Relaxed surfaces of Ac2SnO (Cmcm)

Miller indices refer to the conventional cell with roughly a = 4.5 Å, b = 14.8 Å, c = 7.5 Å. A slab's termination, or an adsorbate's site, needn't be the most stable one. Unless it was free, the lattice is the bulk crystal's, which may come from another functional.

A (130) slab (16 Ac, 8 O and 8 Sn atoms), relaxed in r2SCAN:
32
Lattice="7.4427 0 0 0 9.9872 0 0 0 28.0469" pbc="T T F"
O 1.861 8.52 8.307
Sn 1.861 2.827 8.611
Ac 1.861 6.216 8.875
Ac 0.07 9.922 8.984
Ac 3.651 9.922 8.984
Sn 5.582 7.112 9.394
Ac 5.582 3.562 9.518
O 5.582 1.216 10.061
O 1.861 5.674 11.241
Sn 1.861 9.802 11.952
Ac 1.861 3.254 12.08
Ac 3.733 6.912 12.349
Ac 7.431 6.912 12.349
Ac 5.582 0.497 12.601
Sn 5.582 4.002 12.814
O 5.582 8.139 13.478
O 1.861 2.585 14.569
Sn 1.861 6.722 15.233
Ac 1.861 0.24 15.446
Ac 0.011 3.812 15.698
Ac 3.71 3.812 15.698
Ac 5.582 7.47 15.967
Sn 5.582 0.921 16.095
O 5.582 5.05 16.806
O 1.861 9.508 17.986
Ac 1.861 7.162 18.529
Sn 1.861 3.612 18.652
Ac 3.791 0.802 19.063
Ac 7.373 0.802 19.063
Ac 5.582 4.508 19.172
Sn 5.582 7.896 19.436
O 5.582 2.204 19.74

A (150) slab (20 Ac, 10 O and 10 Sn atoms), relaxed in r2SCAN:
40
Lattice="7.4427 0 0 0 13.4857 0 0 0 28.4575" pbc="T T F"
Ac 1.861 10.098 8.216
O 1.861 12.337 8.224
Sn 5.582 10.81 8.956
Ac 0.073 0.077 9.306
Ac 3.648 0.077 9.306
Sn 1.861 3.003 9.586
O 1.861 8.749 10.175
O 5.582 1.009 10.628
Ac 5.582 3.404 10.734
Ac 1.861 6.121 10.722
Sn 5.582 6.778 11.482
Ac 3.747 9.645 11.673
Ac 7.417 9.645 11.673
Sn 1.861 12.597 12.077
O 1.861 4.983 12.814
Ac 5.582 13.06 12.889
Ac 1.861 2.415 13.121
O 5.582 10.584 13.113
Sn 5.582 2.931 14.021
Ac 0 5.874 14.229
Ac 3.721 5.874 14.229
Sn 1.861 8.817 14.437
O 1.861 1.164 15.345
Ac 5.582 9.333 15.337
O 5.582 6.764 15.643
Ac 1.861 12.174 15.569
Sn 5.582 12.637 16.38
Ac 0.026 2.102 16.784
Ac 3.695 2.102 16.784
Sn 1.861 4.969 16.976
Ac 5.582 5.627 17.736
Ac 1.861 8.344 17.723
O 1.861 10.739 17.829
O 5.582 2.998 18.282
Sn 5.582 8.745 18.871
Ac 3.795 11.671 19.151
Ac 7.369 11.671 19.151
Sn 1.861 0.938 19.502
Ac 5.582 1.65 20.241
O 5.582 12.896 20.233

A (011) slab (16 Ac, 8 O and 8 Sn atoms), relaxed in r2SCAN:
32
Lattice="4.531 0 0 0 16.4194 0 0 0 27.5451" pbc="T T F"
O 0 10.67 8.117
Sn 0 2.453 8.329
Ac 0 12.96 8.521
Ac 2.266 9.683 8.614
Ac 2.266 4.835 8.795
Ac 2.266 0.009 9.206
O 0 15.245 9.553
Sn 0 7.341 9.844
Sn 2.266 12.207 11.093
O 2.266 4.283 11.155
Ac 0 3.169 11.67
Ac 0 14.611 11.99
Ac 2.266 6.533 12.229
Ac 0 9.875 12.505
Sn 2.266 0.679 12.788
O 2.266 8.92 13.118
O 0 14.022 14.427
Sn 0 5.843 14.757
Ac 2.266 13.067 15.04
Ac 0 16.409 15.316
Ac 2.266 8.332 15.555
Ac 2.266 3.354 15.875
O 0 2.24 16.39
Sn 0 10.735 16.452
Sn 2.266 15.601 17.701
O 2.266 7.697 17.992
Ac 0 6.514 18.34
Ac 0 1.688 18.751
Ac 0 13.259 18.931
Ac 2.266 9.983 19.024
Sn 2.266 4.07 19.216
O 2.266 12.273 19.428

A (132) slab (20 Ac, 10 O and 10 Sn atoms), relaxed in r2SCAN:
40
Lattice="9.9872 0 0 3.8202 9.9741 0 0 0 27.7744" pbc="T T F"
Sn 3.899 9.353 8.134
Ac 10.47 9.256 8.365
Ac 6.748 7.764 8.674
O 8.23 9.693 8.825
Ac 9.883 2.671 8.873
O 5.463 5.962 9.539
Sn 9.772 6.021 9.678
Ac 3.186 6.373 10.001
Ac 3.622 1.309 10.448
Sn 7.11 1.605 10.587
O 1.118 2.193 10.794
Ac 6.802 4.934 11.214
Ac 0.006 0.007 11.473
O 12.557 7.841 11.86
Sn 6.748 8.313 12.297
Ac 10.163 8.379 12.615
Ac 10.479 3.844 12.739
Sn 3.982 3.839 12.919
O 8.1 4.376 13.404
Ac 6.904 2.21 13.887
Ac 3.82 7.197 13.887
O 5.707 0.045 14.37
Sn 9.825 0.581 14.855
Ac 3.328 0.576 15.035
Ac 7.464 6.016 15.159
Sn 10.88 6.081 15.477
O 5.071 6.554 15.915
Ac 3.814 4.413 16.301
Ac 10.825 9.46 16.561
O 2.702 2.227 16.98
Sn 6.698 2.816 17.187
Ac 10.185 3.111 17.326
Ac 4.454 8.022 17.773
Sn 7.856 8.373 18.097
O 12.164 8.432 18.235
Ac 3.924 1.75 18.901
O 9.398 4.701 18.949
Ac 10.879 6.63 19.1
Ac 7.157 5.139 19.409
Sn 3.741 5.042 19.64
